Relaxed crystal structures

CdSbO2Br (P21/m), relaxed in r2SCAN+rVV10:
{"group": "P2_1/m", "cell": {"a": 6.39, "b": 3.976, "c": 7.662, "beta": 104.11}, "sites": [["Cd", "2e", 0.1791, 0.25, 0.4298], ["Sb", "2e", 0.1648, 0.25, 0.9078], ["O", "2e", 0.9635, 0.25, 0.0856], ["O", "2e", 0.9838, 0.25, 0.6553], ["Br", "2e", 0.5525, 0.25, 0.3163]]}

CsSbO2 (C2/c), relaxed in r2SCAN+rVV10:
{"group": "C2/c", "cell": {"a": 8.057, "b": 9.639, "c": 5.572, "beta": 121.48}, "sites": [["Cs", "4e", 0, 0.647, 0.25], ["Sb", "4e", 0, 0.0832, 0.25], ["O", "8f", 0.1707, 0.9558, 0.1998]]}

Sb4O5Br2 (P21/c), relaxed in r2SCAN+rVV10:
{"group": "P2_1/c", "cell": {"a": 6.618, "b": 5.174, "c": 13.362, "beta": 99.16}, "sites": [["Sb", "4e", 0.1754, 0.2237, 0.0563], ["Sb", "4e", 0.8025, 0.1186, 0.1996], ["Br", "4e", 0.5107, 0.7087, 0.1167], ["O", "2c", 0, 0.5, 0], ["O", "4e", 0.069, 0.341, 0.2093], ["O", "4e", 0.9322, -0.0066, 0.0817]]}

CsTlSb2O4 (C2), relaxed in r2SCAN+rVV10:
{"group": "C2", "cell": {"a": 7.401, "b": 10.727, "c": 5.474, "beta": 124.74}, "sites": [["Cs", "2a", 0, 0.66, 0], ["Tl", "2b", 0, 0.3672, 0.5], ["Sb", "2a", 0, 0.068, 0], ["Sb", "2b", 0, 0.9082, 0.5], ["O", "4c", 0.1952, 0.9551, 0.9636], ["O", "4c", 0.2003, 0.017, 0.4618]]}

Sb3AsO6 (P-1), relaxed in r2SCAN+rVV10:
{"group": "P-1", "cell": {"a": 4.849, "b": 12.478, "c": 5.377, "alpha": 87.02, "beta": 89.47, "gamma": 87.89}, "sites": [["As", "2i", 0.1022, 0.1339, 0.1558], ["Sb", "2i", 0.4787, 0.3736, 0.1945], ["Sb", "2i", 0.4999, 0.1264, 0.6716], ["Sb", "2i", 0.0497, 0.3742, 0.6894], ["O", "2i", 0.2765, 0.2505, 0.04], ["O", "2i", 0.2998, 0.2608, 0.5364], ["O", "2i", 0.1888, 0.0679, 0.8771], ["O", "2i", 0.349, 0.4434, 0.8634], ["O", "2i", 0.3691, 0.0677, 0.3497], ["O", "2i", 0.1592, 0.4465, 0.3591]]}

CsTlSb2O4 (P-1), relaxed in r2SCAN+rVV10:
{"group": "P-1", "cell": {"a": 6.468, "b": 6.246, "c": 10.999, "alpha": 109.77, "beta": 78.59, "gamma": 65.24}, "sites": [["Cs", "2i", 0.3415, 0.3126, 0.4541], ["Tl", "2i", 0.3638, 0.2706, 0.9408], ["Sb", "2i", 0.9121, 0.1687, 0.1662], ["Sb", "2i", 0.922, 0.1692, 0.668], ["O", "2i", 0.2214, 0.9473, 0.9933], ["O", "2i", 0.2234, 0.9106, 0.4918], ["O", "2i", 0.8467, 0.9219, 0.2179], ["O", "2i", 0.8473, 0.9333, 0.726]]}

Cs2TlSb3O6 (C2), relaxed in r2SCAN+rVV10:
{"group": "C2", "cell": {"a": 7.635, "b": 10.207, "c": 16.474, "beta": 123.13}, "sites": [["Cs", "2a", 0, 0.656, 0], ["Cs", "4c", -0.029, 0.6533, 0.3337], ["Cs", "2b", 0, 0.3437, 0.5], ["Tl", "4c", -0.0151, 0.3648, 0.1637], ["Sb", "2a", 0, 0.0693, 0], ["Sb", "4c", -0.0296, 0.0757, 0.3211], ["Sb", "4c", -0.0181, 0.9003, 0.1623], ["Sb", "2b", 0, 0.9293, 0.5], ["O", "4c", 0.1936, 0.9507, 0.9905], ["O", "4c", 0.1539, 0.9478, 0.3124], ["O", "4c", 0.2076, 0.9642, 0.6547], ["O", "4c", 0.1762, 0.0172, 0.1512], ["O", "4c", 0.1676, 0.0507, 0.4766], ["O", "4c", 0.219, 0.0111, 0.8271]]}

Sb2O3 (P42/nmc), relaxed in r2SCAN+rVV10:
{"group": "P4_2/nmc", "origin": 2, "cell": {"a": 7.451, "c": 5.7}, "sites": [["Sb", "8g", 0.25, 0.5028, 0.0126], ["O", "4d", 0.25, 0.25, 0.1176], ["O", "8f", 0.0554, 0.9446, 0.25]]}

Sb3AsO6 (P21), relaxed in r2SCAN+rVV10:
{"group": "P2_1", "cell": {"a": 4.865, "b": 12.456, "c": 5.355, "beta": 90.09}, "sites": [["As", "2a", 0.0966, 0.134, 0.8929], ["Sb", "2a", 0.4817, 0.3739, 0.9626], ["Sb", "2a", 0.4997, 0.124, 0.407], ["Sb", "2a", 0.0656, 0.3709, 0.4443], ["O", "2a", 0.2797, 0.2514, 0.7835], ["O", "2a", 0.2957, 0.2579, 0.283], ["O", "2a", 0.1802, 0.0666, 0.6034], ["O", "2a", 0.3694, 0.4442, 0.6304], ["O", "2a", 0.36, 0.0689, 0.0753], ["O", "2a", 0.1699, 0.4449, 0.1279]]}

BiSb2AsO6 (P21), relaxed in r2SCAN+rVV10:
{"group": "P2_1", "cell": {"a": 4.867, "b": 12.446, "c": 5.381, "beta": 89.68}, "sites": [["As", "2a", 0.0817, 0.134, 0.8864], ["Sb", "2a", 0.4701, 0.3678, 0.9698], ["Sb", "2a", 0.4839, 0.1228, 0.389], ["Bi", "2a", 0.0404, 0.3776, 0.4573], ["O", "2a", 0.27, 0.2509, 0.7746], ["O", "2a", 0.2732, 0.2553, 0.2683], ["O", "2a", 0.1646, 0.0672, 0.593], ["O", "2a", 0.395, 0.4438, 0.6332], ["O", "2a", 0.3416, 0.067, 0.0626], ["O", "2a", 0.1619, 0.447, 0.1136]]}

Sb3AsO6 (R-3m), relaxed in r2SCAN+rVV10:
{"group": "R-3m", "cell": {"a": 7.835, "c": 18.931}, "sites": [["As", "6c", 0, 0, 0.2299], ["Sb", "18h", 0.1536, 0.8464, 0.0828], ["O", "18h", 0.1168, 0.8832, 0.1854], ["O", "18h", 0.8747, 0.1253, 0.058]]}

Sb3AsO6 (P-1), relaxed in r2SCAN+rVV10:
{"group": "P-1", "cell": {"a": 5.502, "b": 13.614, "c": 4.457, "alpha": 91.75, "beta": 93.83, "gamma": 89.81}, "sites": [["As", "2i", 0.254, 0.0905, 0.0374], ["Sb", "2i", 0.7582, 0.4017, 0.5769], ["Sb", "2i", 0.3148, 0.34, 0.0343], ["Sb", "2i", 0.8278, 0.1387, 0.5291], ["O", "2i", 0.4244, 0.2019, 0.0689], ["O", "2i", 0.6534, 0.3902, 0.1363], ["O", "2i", 0.955, 0.1341, 0.1136], ["O", "2i", 0.9318, 0.2763, 0.5993], ["O", "2i", 0.1639, 0.0881, 0.6454], ["O", "2i", 0.4247, 0.353, 0.6142]]}
